Relaxed structures: Fm-3m Pd(110) on P6322 CaTa4O11(11-20)

12 cells of Pd(110) on 1 of CaTa4O11(11-20), with [1-10] along [1-100]; the film is strained by +5.0% and −2.5% in the plane and −1.4% along its normal. The learned potential PET-MAD placed the film on the substrate, for up to three pairs of terminations. DFT then relaxed up to 6 Å on each side of the interface, with the rest of the substrate held and the rest of the film rigid, and the same atoms of each slab alone.

The slab of P6322 CaTa4O11(11-20) alone (12 Ca, 132 O and 48 Ta atoms), relaxed in r2SCAN+rVV10:
192
Lattice="10.7429 0 0 0 12.2757 0 0 0 33.6" pbc="T T F"
O 4.411 1.654 6.915
O 6.337 10.621 6.919
O 9.409 5.312 7.037
O 1.32 6.941 7.031
Ta 5.375 -0.001 7.467
O 6.992 0.91 7.836
O 3.749 11.377 7.847
Ta 3.685 3.005 8.138
Ca 7.361 3.242 8.081
O 6.97 5.642 8.051
O 3.769 6.638 8.06
Ca 3.389 9.039 8.092
Ta 7.066 9.264 8.137
O 2.285 4.222 8.162
O 8.464 8.045 8.153
O 5.163 4.028 8.446
O 5.585 8.247 8.452
Ta 8.939 5.995 8.56
Ta 1.804 6.277 8.557
O 9.233 0.004 8.762
O 1.512 12.274 8.764
Ta 5.373 6.138 9.011
O 0.001 6.135 9.351
O 5.378 12.271 9.408
O 8.783 4.226 9.459
O 1.95 8.054 9.45
O 3.383 1.999 9.624
O 7.375 10.27 9.619
Ta -0.001 -0.001 9.934
Ta 7.479 0.179 9.858
Ta 3.265 12.1 9.858
O 7.626 2.018 10.074
O 3.116 10.26 10.078
O 10.436 1.911 10.384
O 4.226 5.542 10.394
O 6.528 6.726 10.392
O 0.307 10.365 10.382
O 1.796 5.721 10.925
O 8.953 6.561 10.928
O 1.792 0.446 11.024
O 8.951 11.832 11.024
Ta 9.021 3.133 11.073
Ta 1.722 9.14 11.071
Ca 1.727 3.035 11.169
Ca 9.018 9.238 11.175
O 6.713 0.038 11.716
O 10.499 4.184 11.709
O 0.245 8.094 11.712
O 4.034 12.24 11.716
Ta 0.004 6.138 11.79
O 3.085 8.014 11.949
O 7.66 4.26 11.954
Ta 3.416 6.071 12.101
Ta 7.337 6.202 12.102
O 5.371 6.138 12.534
O 7.478 8.091 12.55
O 0 0 12.564
O 8.717 1.916 12.592
O 3.262 4.186 12.551
O 2.026 10.359 12.592
Ta 1.932 0 12.984
Ta 8.811 0 12.984
O 2.318 1.916 13.099
O 8.425 10.359 13.099
Ta 5.371 0 13.229
O 1.33 6.138 13.332
O 9.413 6.138 13.332
O 5.079 1.916 13.506
O 5.664 10.359 13.506
O 7.162 0.428 14.1
Ta 3.581 3.069 14.1
Ca 7.162 3.069 14.1
O 7.162 5.71 14.1
O 3.581 6.566 14.1
Ca 3.581 9.207 14.1
Ta 7.162 9.207 14.1
O 3.581 11.848 14.1
O 5.079 4.222 14.693
O 5.664 8.054 14.693
O 1.33 0 14.868
O 9.413 0 14.868
Ta 5.371 6.138 14.97
O 2.318 4.222 15.1
O 8.425 8.054 15.1
Ta 1.932 6.138 15.215
Ta 8.811 6.138 15.215
O 8.717 4.222 15.607
O 0 6.138 15.636
O 2.026 8.054 15.607
O 5.371 0 15.665
O 3.346 1.916 15.693
O 7.397 10.359 15.693
Ta 3.439 0 16.085
Ta 7.303 0 16.085
O 7.69 1.916 16.201
O 3.053 10.359 16.201
Ta 0 0 16.331
O 4.041 6.138 16.433
O 6.702 6.138 16.433
O 10.45 1.916 16.608
O 0.293 10.359 16.608
O 1.79 0.428 17.201
Ca 1.79 3.069 17.201
Ta 8.952 3.069 17.201
O 1.79 5.71 17.201
O 8.952 6.566 17.201
Ta 1.79 9.207 17.201
Ca 8.952 9.207 17.201
O 8.952 11.848 17.201
O 10.45 4.222 17.794
O 0.293 8.054 17.794
O 4.041 0 17.969
O 6.702 0 17.969
Ta 0 6.138 18.071
O 7.69 4.222 18.201
O 3.053 8.054 18.201
Ta 3.439 6.138 18.316
Ta 7.303 6.138 18.316
O 3.346 4.222 18.708
O 5.371 6.138 18.737
O 7.397 8.054 18.708
O 0 0 18.766
O 8.717 1.916 18.794
O 2.026 10.359 18.794
Ta 1.932 0 19.186
Ta 8.811 0 19.186
O 2.318 1.916 19.302
O 8.425 10.359 19.302
Ta 5.371 0 19.432
O 1.33 6.138 19.534
O 9.413 6.138 19.534
O 5.079 1.916 19.709
O 5.664 10.359 19.709
O 7.146 0.439 20.332
Ta 3.565 3.038 20.339
O 7.156 5.661 20.277
O 3.593 6.641 20.272
Ta 7.149 9.219 20.317
Ca 7.162 2.986 20.351
Ca 3.555 9.284 20.372
O 3.596 11.854 20.361
O 5.107 4.217 20.841
O 5.656 8.055 20.851
O 1.216 12.219 21.024
Ta 5.355 6.122 21.058
O 9.338 0.074 21.151
O 2.364 4.258 21.247
O 8.44 8.049 21.296
Ta 2.033 6.136 21.378
Ta 8.743 6.114 21.36
O 0.03 6.142 21.801
O 3.523 1.897 21.894
O 8.735 4.272 21.92
O 7.347 10.318 21.907
O 2.09 8.008 21.966
O 5.463 12.228 22.074
Ta 3.614 0.049 22.443
Ta 7.413 12.234 22.388
O 6.686 6.257 22.53
Ta 0.018 0.015 22.56
O 7.649 1.98 22.563
O 4.077 6.027 22.562
O 3.122 10.366 22.573
O 0.439 10.307 22.877
O 10.296 1.924 22.984
O 1.792 0.674 23.305
O 8.975 6.554 23.322
O 1.834 5.668 23.355
Ca 8.966 9.098 23.424
O 9.05 11.489 23.379
Ta 8.845 3.091 23.61
Ta 1.89 9.25 23.599
Ta 0.033 6.149 23.772
O 3.838 0.028 24.341
O 7.038 0.043 24.259
O 0.333 7.947 24.267
O 10.423 4.394 24.415
Ta 7.117 6.256 24.387
Ta 3.578 6.146 24.463
O 7.799 4.496 24.559
O 2.986 7.885 24.616
O 0.042 0.003 24.798
Ca 1.599 3.161 24.773
O 7.717 7.846 24.991
O 5.367 6.144 25.077
Ta 2.034 12.248 25.109
Ta 8.783 0.163 25.19
O 8.754 2.089 25.24
O 2.019 10.304 25.197
O 2.835 4.865 25.508
O 2.058 1.417 26.17
O 8.594 11.549 26.657

The interface (12 Ca, 132 O, 108 Pd and 48 Ta atoms), relaxed in r2SCAN+rVV10:
300
Lattice="10.7429 0 0 0 12.2757 0 0 0 44.8" pbc="T T F"
O 1.983 4.769 6.821
O 8.697 7.563 6.882
O 2.785 1.218 7.462
O 7.842 10.995 7.522
O 8.667 4.186 7.795
O 1.931 8.107 7.813
Ta 8.698 6.116 7.948
Ta 1.929 6.174 7.942
O 5.326 0.01 7.989
Ca 1.54 2.941 8.139
O 10.681 6.133 8.249
Ca 9.132 9.335 8.268
O 7.667 1.763 8.407
O 2.982 10.507 8.431
O 10.337 1.727 8.53
Ta 7.121 0.006 8.582
O 0.325 10.58 8.566
Ta 3.526 12.258 8.577
O 6.87 6.218 8.682
O 3.664 6.14 8.808
Ta 10.719 0.029 9.243
Ta 8.74 3.124 9.441
Ta 1.848 9.158 9.459
O 1.789 0.527 9.661
O 1.652 5.329 9.701
O 8.907 11.811 9.663
O 8.924 6.783 9.767
O 10.189 4.198 10.088
O 0.397 8.047 10.069
O 7.52 4.226 10.432
O 4.022 0.112 10.485
Ta 10.678 6.1 10.506
O 3.058 8.116 10.497
O 6.646 12.14 10.47
Ta 7.062 6.22 10.579
Ta 3.285 6.057 10.711
O 8.643 1.877 11.026
O 5.243 6.164 10.966
O 1.964 10.438 11.031
O 7.225 8.051 11.141
O 10.72 0.056 11.229
O 3.452 4.225 11.18
Ta 2.003 0.028 11.651
Ta 8.716 12.262 11.656
O 2.342 1.89 11.808
O 8.379 10.402 11.786
O 1.395 6.212 11.896
O 9.559 6.038 12.049
Ta 5.355 12.267 11.95
O 5.101 1.914 12.197
O 5.634 10.356 12.212
Ta 3.578 3.072 12.72
Ca 7.159 3.143 12.694
O 7.147 5.731 12.657
O 3.589 6.582 12.715
Ca 3.574 9.15 12.699
Ta 7.166 9.179 12.706
O 7.152 0.492 12.75
O 3.57 11.773 12.752
O 5.079 4.222 13.331
O 5.664 8.054 13.331
O 1.33 0 13.506
O 9.413 0 13.506
Ta 5.371 6.138 13.608
O 2.318 4.222 13.739
O 8.425 8.054 13.739
Ta 1.932 6.138 13.854
Ta 8.811 6.138 13.854
O 8.717 4.222 14.246
O 2.026 8.054 14.246
O 5.371 0 14.303
O 3.346 1.916 14.332
O 0 6.138 14.274
O 7.397 10.359 14.332
Ta 3.439 0 14.724
Ta 7.303 0 14.724
O 7.69 1.916 14.839
O 3.053 10.359 14.839
Ta 0 0 14.969
O 4.041 6.138 15.071
O 6.702 6.138 15.071
O 10.45 1.916 15.246
O 0.293 10.359 15.246
O 1.79 0.428 15.839
Ca 1.79 3.069 15.839
Ta 8.952 3.069 15.839
O 1.79 5.71 15.839
O 8.952 6.566 15.839
Ta 1.79 9.207 15.839
Ca 8.952 9.207 15.839
O 8.952 11.848 15.839
O 10.45 4.222 16.433
O 0.293 8.054 16.433
O 4.041 0 16.607
O 6.702 0 16.607
Ta 0 6.138 16.709
O 7.69 4.222 16.84
O 3.053 8.054 16.84
Ta 3.439 6.138 16.955
Ta 7.303 6.138 16.955
O 3.346 4.222 17.347
O 7.397 8.054 17.347
O 0 0 17.405
O 8.717 1.916 17.433
O 5.371 6.138 17.375
O 2.026 10.359 17.433
Ta 1.932 0 17.825
Ta 8.811 0 17.825
O 2.318 1.916 17.94
O 8.425 10.359 17.94
Ta 5.371 0 18.07
O 1.33 6.138 18.173
O 9.413 6.138 18.173
O 5.079 1.916 18.347
O 5.664 10.359 18.347
O 7.162 0.428 18.941
Ta 3.581 3.069 18.941
Ca 7.162 3.069 18.941
O 7.162 5.71 18.941
O 3.581 6.566 18.941
Ca 3.581 9.207 18.941
Ta 7.162 9.207 18.941
O 3.581 11.848 18.941
O 5.079 4.222 19.534
O 5.664 8.054 19.534
O 1.33 0 19.708
O 9.413 0 19.708
Ta 5.371 6.138 19.811
O 2.318 4.222 19.941
O 8.425 8.054 19.941
Ta 1.932 6.138 20.056
Ta 8.811 6.138 20.056
O 8.729 4.199 20.384
O 0.003 6.136 20.363
O 2.024 8.074 20.381
O 5.375 0.006 20.511
O 3.345 1.924 20.541
O 7.411 10.352 20.533
Ta 7.346 0.002 20.908
Ta 3.438 12.272 20.917
O 7.696 1.921 21.01
O 3.05 10.36 20.996
Ta -0.001 0.008 21.212
O 4.033 6.122 21.302
O 6.722 6.172 21.306
O 10.476 1.958 21.361
O 0.287 10.338 21.379
Ca 1.732 3.115 21.908
Ta 9.013 3.096 21.938
Ta 1.746 9.182 21.935
Ca 9.031 9.194 21.899
O 1.792 5.691 22.01
O 8.983 6.57 22.011
O 1.817 0.441 22.054
O 8.934 11.854 22.074
O 10.445 4.226 22.668
O 0.318 8.05 22.651
O 4.018 12.204 22.84
O 6.644 12.26 22.764
O 3.148 8.08 22.939
O 7.657 4.226 22.95
Ta 0.015 6.142 23.157
Ta 7.447 6.089 23.198
Ta 3.313 6.225 23.213
O 0.032 0.034 23.446
O 8.645 1.97 23.528
O 3.302 4.145 23.526
O 2.115 10.264 23.531
O 5.359 6.144 23.626
O 7.602 8.179 23.561
Ta 1.98 12.093 24.076
Ta 8.974 0.203 24.201
Ta 5.449 12.242 24.219
O 1.498 6.138 24.305
O 9.327 6.189 24.332
O 2.163 1.803 24.427
O 5.02 1.924 24.433
O 8.637 10.538 24.501
O 5.912 10.384 24.669
Ca 3.795 9.273 24.839
Ta 3.541 2.958 24.903
Ca 7.104 3.03 24.858
Ta 7.409 9.226 25.064
O 7.147 5.601 25.157
O 3.736 11.763 25.223
O 7.029 0.555 25.253
O 3.657 6.754 25.261
O 5.842 8.063 25.477
O 1.147 11.562 25.604
O 5.008 4.195 25.653
Ta 5.421 6.126 25.734
O 9.639 0.844 25.767
Pd 8.761 8.107 27.059
Pd 6.373 12.199 27.215
Pd 3.36 3.795 27.279
Pd 0.729 3.91 27.331
Pd 3.385 7.768 27.289
Pd 0.729 7.942 27.289
Pd 3.627 12.082 27.281
Pd 8.828 3.921 27.371
Pd 9.033 12.103 27.411
Pd 6.111 3.885 27.503
Pd 6.116 8.021 27.505
Pd 0.939 12.029 27.478
Pd 10.153 5.987 28.542
Pd 2.181 9.943 28.541
Pd 7.567 10.078 28.515
Pd 4.844 1.821 28.613
Pd 2.157 1.86 28.586
Pd 7.559 1.882 28.633
Pd 10.231 1.881 28.63
Pd 2.071 5.87 28.613
Pd 4.784 5.9 28.621
Pd 7.512 5.972 28.578
Pd 10.236 9.968 28.569
Pd 4.84 10.069 28.57
Pd 3.503 7.978 29.93
Pd 8.865 8.007 29.914
Pd 3.479 12.062 29.896
Pd 6.199 12.067 29.885
Pd 0.808 3.884 29.997
Pd 3.514 3.865 30.003
Pd 8.877 3.924 30.016
Pd 0.819 7.97 29.972
Pd 6.191 8.014 30.012
Pd 0.803 12.071 30.002
Pd 8.882 12.056 29.993
Pd 6.215 3.887 30.051
Pd 2.175 1.825 31.322
Pd 4.856 1.806 31.322
Pd 7.539 1.824 31.333
Pd 10.224 1.847 31.338
Pd 2.176 5.936 31.324
Pd 4.856 5.947 31.334
Pd 7.546 5.968 31.318
Pd 10.23 5.957 31.305
Pd 2.179 10.023 31.301
Pd 7.535 10.04 31.298
Pd 10.229 10.01 31.319
Pd 4.85 10.05 31.309
Pd 0.836 3.89 32.68
Pd 3.522 3.89 32.68
Pd 6.208 3.89 32.68
Pd 8.893 3.89 32.68
Pd 0.836 7.982 32.68
Pd 3.522 7.982 32.68
Pd 6.208 7.982 32.68
Pd 8.893 7.982 32.68
Pd 0.836 12.074 32.68
Pd 3.522 12.074 32.68
Pd 6.208 12.074 32.68
Pd 8.893 12.074 32.68
Pd 2.18 1.845 34.004
Pd 4.866 1.845 34.004
Pd 7.552 1.845 34.004
Pd 10.237 1.845 34.004
Pd 2.18 5.937 34.004
Pd 4.866 5.937 34.004
Pd 7.552 5.937 34.004
Pd 10.237 5.937 34.004
Pd 2.18 10.029 34.004
Pd 4.866 10.029 34.004
Pd 7.552 10.029 34.004
Pd 10.237 10.029 34.004
Pd 0.845 3.892 35.344
Pd 3.531 3.892 35.344
Pd 6.217 3.892 35.344
Pd 8.902 3.892 35.344
Pd 0.845 7.984 35.344
Pd 3.531 7.984 35.344
Pd 6.217 7.984 35.344
Pd 8.902 7.984 35.344
Pd 0.845 12.075 35.344
Pd 3.531 12.075 35.344
Pd 6.217 12.075 35.344
Pd 8.902 12.075 35.344
Pd 2.189 1.844 36.748
Pd 4.875 1.844 36.748
Pd 7.56 1.844 36.748
Pd 10.246 1.844 36.748
Pd 2.189 5.936 36.748
Pd 4.875 5.936 36.748
Pd 7.56 5.936 36.748
Pd 10.246 5.936 36.748
Pd 2.189 10.028 36.748
Pd 4.875 10.028 36.748
Pd 7.56 10.028 36.748
Pd 10.246 10.028 36.748
Pd 0.847 3.888 37.97
Pd 3.532 3.888 37.97
Pd 6.218 3.888 37.97
Pd 8.904 3.888 37.97
Pd 0.847 7.98 37.97
Pd 3.532 7.98 37.97
Pd 6.218 7.98 37.97
Pd 8.904 7.98 37.97
Pd 0.847 12.072 37.97
Pd 3.532 12.072 37.97
Pd 6.218 12.072 37.97
Pd 8.904 12.072 37.97

The slab of P6322 CaTa4O11(11-20) alone (12 Ca, 132 O and 48 Ta atoms), relaxed in r2SCAN+rVV10:
192
Lattice="10.7429 0 0 0 12.2757 0 0 0 33.6" pbc="T T F"
O 1.983 4.769 7.159
O 8.697 7.563 7.221
O 2.785 1.218 7.801
O 7.842 10.995 7.861
O 8.667 4.186 8.134
O 1.931 8.107 8.152
O 5.326 0.01 8.328
Ta 8.698 6.116 8.286
Ta 1.929 6.174 8.28
Ca 1.54 2.941 8.478
O 10.681 6.133 8.587
Ca 9.132 9.335 8.606
O 7.667 1.763 8.746
O 2.982 10.507 8.77
Ta 7.121 0.006 8.921
O 10.337 1.727 8.869
O 0.325 10.58 8.905
Ta 3.526 12.258 8.915
O 6.87 6.218 9.021
O 3.664 6.14 9.146
Ta 10.719 0.029 9.582
Ta 8.74 3.124 9.779
Ta 1.848 9.158 9.797
O 1.789 0.527 10
O 1.652 5.329 10.04
O 8.907 11.811 10.001
O 8.924 6.783 10.105
O 10.189 4.198 10.427
O 0.397 8.047 10.407
O 4.022 0.112 10.823
O 7.52 4.226 10.771
Ta 10.678 6.1 10.845
O 3.058 8.116 10.836
O 6.646 12.14 10.808
Ta 7.062 6.22 10.917
Ta 3.285 6.057 11.049
O 5.243 6.164 11.304
O 8.643 1.877 11.365
O 1.964 10.438 11.37
O 3.452 4.225 11.518
O 7.225 8.051 11.479
O 10.72 0.056 11.568
Ta 2.003 0.028 11.99
Ta 8.716 12.262 11.994
O 2.342 1.89 12.146
O 8.379 10.402 12.124
O 1.395 6.212 12.234
Ta 5.355 12.267 12.289
O 9.559 6.038 12.387
O 5.101 1.914 12.536
O 5.634 10.356 12.551
Ca 7.159 3.143 13.033
O 7.147 5.731 12.996
Ca 3.574 9.15 13.037
Ta 7.166 9.179 13.045
O 7.152 0.492 13.089
Ta 3.578 3.072 13.059
O 3.589 6.582 13.054
O 3.57 11.773 13.091
O 5.079 4.222 13.67
O 5.664 8.054 13.67
O 1.33 0 13.844
O 9.413 0 13.844
Ta 5.371 6.138 13.947
O 2.318 4.222 14.077
O 8.425 8.054 14.077
Ta 1.932 6.138 14.192
Ta 8.811 6.138 14.192
O 5.371 0 14.642
O 8.717 4.222 14.584
O 0 6.138 14.612
O 2.026 8.054 14.584
O 3.346 1.916 14.67
O 7.397 10.359 14.67
Ta 3.439 0 15.062
Ta 7.303 0 15.062
O 7.69 1.916 15.177
O 3.053 10.359 15.177
Ta 0 0 15.308
O 4.041 6.138 15.41
O 6.702 6.138 15.41
O 10.45 1.916 15.585
O 0.293 10.359 15.585
O 1.79 0.428 16.178
Ca 1.79 3.069 16.178
Ta 8.952 3.069 16.178
O 1.79 5.71 16.178
O 8.952 6.566 16.178
Ta 1.79 9.207 16.178
Ca 8.952 9.207 16.178
O 8.952 11.848 16.178
O 10.45 4.222 16.771
O 0.293 8.054 16.771
O 4.041 0 16.946
O 6.702 0 16.946
Ta 0 6.138 17.048
O 7.69 4.222 17.178
O 3.053 8.054 17.178
Ta 3.439 6.138 17.293
Ta 7.303 6.138 17.293
O 0 0 17.743
O 3.346 4.222 17.685
O 5.371 6.138 17.713
O 7.397 8.054 17.685
O 8.717 1.916 17.771
O 2.026 10.359 17.771
Ta 1.932 0 18.163
Ta 8.811 0 18.163
O 2.318 1.916 18.279
O 8.425 10.359 18.279
Ta 5.371 0 18.409
O 1.33 6.138 18.511
O 9.413 6.138 18.511
O 5.079 1.916 18.686
O 5.664 10.359 18.686
O 7.162 0.428 19.279
Ta 3.581 3.069 19.279
Ca 7.162 3.069 19.279
O 7.162 5.71 19.279
O 3.581 6.566 19.279
Ca 3.581 9.207 19.279
Ta 7.162 9.207 19.279
O 3.581 11.848 19.279
O 5.079 4.222 19.872
O 5.664 8.054 19.872
O 1.33 0 20.047
O 9.413 0 20.047
Ta 5.371 6.138 20.149
O 2.318 4.222 20.279
O 8.425 8.054 20.279
Ta 1.932 6.138 20.394
Ta 8.811 6.138 20.394
O 5.371 0 20.737
O -0.001 6.138 20.696
O 3.266 1.955 20.829
O 8.723 4.188 20.768
O 2.018 8.087 20.766
O 7.475 10.32 20.829
Ta 3.407 0.063 21.248
Ta 7.333 12.213 21.248
O 3.086 10.403 21.448
O 7.654 1.872 21.45
Ta -0.001 0 21.594
O 10.494 1.957 21.674
O 6.718 6.108 21.659
O 4.019 6.168 21.658
O 0.246 10.319 21.673
Ca 1.726 3.092 22.202
Ca 9.014 9.183 22.203
Ta 9.016 3.013 22.3
Ta 1.724 9.263 22.298
O 1.801 0.431 22.449
O 1.762 5.732 22.357
O 8.976 6.543 22.357
O 8.94 11.845 22.449
O 4.238 0.595 22.941
O 6.505 11.679 22.944
O 10.433 4.244 23.029
O 0.306 8.032 23.027
O 7.628 4.126 23.29
O 3.11 8.15 23.292
Ta 7.47 5.97 23.511
Ta 10.741 6.138 23.532
Ta 3.268 6.306 23.511
O 3.383 4.133 23.72
O 7.349 8.141 23.715
O 8.811 1.927 23.934
O 1.929 10.351 23.93
O 10.741 0 23.979
O 5.368 6.136 23.973
Ta 5.369 0 24.328
O 1.533 6.105 24.651
O 9.206 6.174 24.651
Ta 8.932 0.127 24.792
Ta 1.804 12.146 24.795
O 5.146 2.109 24.87
O 5.587 10.167 24.87
O 2.275 1.902 25.194
Ta 3.671 3.13 25.21
Ta 7.063 9.145 25.205
O 8.459 10.371 25.186
O 6.969 0.511 25.285
Ca 7.347 2.902 25.274
Ca 3.382 9.376 25.28
O 3.768 11.768 25.284
O 6.979 5.235 25.516
O 3.76 7.042 25.518
Ta 5.369 6.138 25.918
O 9.429 0.759 26.328
O 1.315 11.497 26.327
O 4.399 4.473 26.429
O 6.34 7.802 26.427
